Relaxed point defects in Si3O6S (P1)

Each is one defect in a periodic cell, named by the atoms that it adds and removes. Nearby atoms may have rearranged, and its site needn't be the most stable one. Unless it was free, the lattice is the bulk crystal's, which may come from another functional.

S in place of one Si atom (O48S9Si23, charge -2), loosely relaxed in r2SCAN:
80
Lattice="1.4432 2.2659 9.5941 11.9702 0.0438 0.0897 -5.6059 10.7501 -0.1094" pbc="T T T"
S 6.48 9.714 0.008
O 8.297 2.532 0.108
Si 3.754 3.225 0.097
O 4.78 4.466 0.144
O -1.486 8.23 0.117
O 3.908 6.942 0.185
Si 5.208 6.012 0.252
O -0.183 4.053 0.572
S 1.21 0.457 0.756
O 1.889 8.532 0.752
O 2.435 11.022 1.384
Si 7.87 1.877 1.51
O 8.293 7.594 1.518
O 3.762 2.556 1.573
O 6.012 6.299 1.614
Si -2.119 8.045 1.63
S -0.864 5.456 1.656
O 6.331 2.239 1.851
Si 2.021 9.557 1.982
S 0.143 1.635 2.094
O -2.029 9.554 2.284
Si 7.418 6.542 2.381
O 8.817 2.542 2.631
O 8.074 5.082 2.635
Si 4.935 2.333 2.666
O 1.891 6.04 2.728
O -1.407 7.073 2.661
O 0.602 9.701 2.728
O -1.32 4.431 2.899
O 3.168 9.113 3.025
Si 9.113 4.01 3.256
Si -0.867 10.094 3.267
O 4.65 0.959 3.448
S 5.786 11.347 3.615
O 5.018 3.52 3.75
O 7.108 7.2 3.823
Si 1.938 5.961 4.266
Si 3.397 8.63 4.555
O 8.872 3.797 4.847
O 2.886 4.713 4.83
O 4.981 8.358 4.804
O -1.047 9.587 4.774
S 7.285 10.76 4.95
Si 4.425 4.386 4.992
Si 6.041 7.163 5.028
O 2.608 7.319 4.955
O 5.341 5.717 5.107
O 0.637 5.813 5.311
S 2.066 1.519 5.529
O 2.901 9.829 5.514
O 3.339 12.249 6.194
Si 8.623 3.078 6.268
Si -1.245 9.073 6.272
O 4.567 3.54 6.375
O 6.833 7.414 6.408
O 9.231 8.518 6.499
O -0.139 7.979 6.644
S 0.98 2.827 6.735
O 7.085 3.24 6.707
Si 0.447 6.469 6.769
Si 2.919 10.797 6.787
O 9.564 3.794 7.347
Si 8.128 7.688 7.32
O -1.092 10.311 7.302
Si 5.685 3.279 7.502
O 1.469 10.832 7.503
O -0.648 5.627 7.634
O 1.818 6.545 7.616
O 8.748 6.273 7.787
O 3.976 10.292 7.891
Si 9.867 5.16 8.142
Si 0.026 11.05 8.204
O -0.24 12.65 8.17
S 6.495 12.643 8.258
O 5.772 4.444 8.603
O 7.657 8.557 8.6
Si 2.373 6.797 9.131
O 3.736 5.918 9.239
O 2.83 8.369 9.237
Si 3.841 9.611 9.377

S in place of one Si atom (O48S9Si23, charge -1, atomic moments summing to 0.8 μB), loosely relaxed in r2SCAN:
80
Lattice="1.4432 2.2659 9.5941 11.9702 0.0438 0.0897 -5.6059 10.7501 -0.1094" pbc="T T T"
O 8.061 2.647 0.098
Si 3.853 3.207 0.088
O 3.972 6.938 0.126
O -1.482 8.276 0.113
O 4.864 4.46 0.155
Si 5.28 6.011 0.208
S 1.281 0.427 0.74
O 1.974 8.558 0.693
O 0.057 4.126 0.792
O 2.473 11.088 1.307
Si 7.86 1.935 1.519
O 3.83 2.532 1.562
O 6.05 6.313 1.587
O 8.344 7.597 1.56
Si -2.082 8.06 1.618
S -0.722 5.495 1.7
Si 2.062 9.627 1.896
S 0.216 1.564 2.099
O 6.377 2.238 2.059
Si 7.418 6.57 2.398
O -1.987 9.484 2.393
O 8.926 2.609 2.53
O -1.32 6.996 2.564
O 0.629 9.75 2.625
Si 4.92 2.313 2.742
O 8.146 5.141 2.658
O 1.309 5.739 2.83
O -1.259 4.511 2.863
O 3.188 9.18 2.961
Si 9.167 4.038 3.242
Si -0.796 10.082 3.307
O 4.612 0.932 3.512
S 5.877 11.242 3.601
O 4.919 3.506 3.814
O 7.051 7.232 3.819
Si 1.716 5.896 4.333
Si 3.306 8.636 4.482
O 2.418 7.339 4.694
O 8.965 3.789 4.823
O 2.83 4.776 4.792
O 4.86 8.317 4.809
O -0.827 9.495 4.799
S 7.366 10.654 4.902
Si 4.357 4.419 5.027
Si 5.982 7.183 5.026
O 5.302 5.73 5.109
O 0.546 5.789 5.488
O 2.788 9.79 5.483
S 2.002 1.478 5.642
O 3.304 12.235 6.136
Si 8.598 3.068 6.227
Si -1.224 9.07 6.293
O 4.482 3.632 6.444
O 6.788 7.483 6.387
O 9.214 8.593 6.398
O 7.027 3.242 6.554
S 0.797 2.75 6.699
Si 2.895 10.784 6.736
O -0.232 7.931 6.833
Si 0.383 6.438 6.95
Si 8.137 7.73 7.229
O -1.087 10.335 7.29
O 9.481 3.768 7.371
Si 5.689 3.306 7.463
O 1.487 10.822 7.527
O 8.78 6.297 7.595
O -0.66 5.537 7.808
O 1.781 6.54 7.751
O 4.003 10.269 7.793
Si 9.781 5.155 8.134
O -0.221 12.673 8.13
Si 0.033 11.077 8.185
S 6.443 12.635 8.376
O 5.883 4.441 8.589
O 7.734 8.549 8.566
O 3.839 5.93 9.216
Si 2.489 6.818 9.19
O 2.91 8.394 9.267
Si 3.923 9.65 9.296
S 7.975 11.959 9.556
